Relaxed crystal structures

Cu2Mg4TiO8 (I4/mmm), relaxed in r2SCAN+rVV10:
{"group": "I4/mmm", "cell": {"a": 5.924, "c": 8.401}, "sites": [["Ti", "2a", 0, 0, 0], ["Cu", "4c", 0, 0.5, 0], ["Mg", "8f", 0.25, 0.25, 0.25], ["O", "4d", 0, 0.5, 0.25], ["O", "8h", 0.234, 0.234, 0], ["O", "4e", 0, 0, 0.2312]]}

LiLaCu2O4 (P42/mmc), relaxed in r2SCAN:
{"group": "P4_2/mmc", "cell": {"a": 5.808, "c": 5.591}, "sites": [["La", "2c", 0, 0.5, 0], ["Li", "2e", 0, 0, 0.25], ["Cu", "4k", 0.2633, 0.5, 0.5], ["O", "8n", 0.2571, 0.2571, 0.25]]}

CuCrO(AsO4) (C2/c), relaxed in r2SCAN+rVV10:
{"group": "C2/c", "cell": {"a": 7.41, "b": 8.281, "c": 7.087, "beta": 122.31}, "sites": [["Cr", "4b", 0, 0.5, 0], ["Cu", "4c", 0.25, 0.25, 0], ["As", "4e", 0, 0.1538, 0.25], ["O", "4e", 0, 0.6184, 0.25], ["O", "8f", 0.0892, 0.2838, 0.1331], ["O", "8f", 0.2963, 0.5353, 0.0763]]}

CuMnVO4 (Cmcm), relaxed in r2SCAN+rVV10:
{"group": "Cmcm", "cell": {"a": 5.785, "b": 8.627, "c": 6.309}, "sites": [["Mn", "4a", 0, 0, 0], ["V", "4c", 0, 0.3589, 0.25], ["Cu", "4c", 0, 0.672, 0.25], ["O", "8f", 0, 0.2429, 0.03], ["O", "8g", 0.2525, 0.9793, 0.25]]}
